Relaxed crystal structures

LuScSi (I4/mmm), relaxed in r2SCAN:
{"group": "I4/mmm", "cell": {"a": 4.157, "c": 15.119}, "sites": [["Lu", "4e", 0, 0, 0.1775], ["Sc", "4c", 0, 0.5, 0], ["Si", "4e", 0, 0, 0.3697]]}
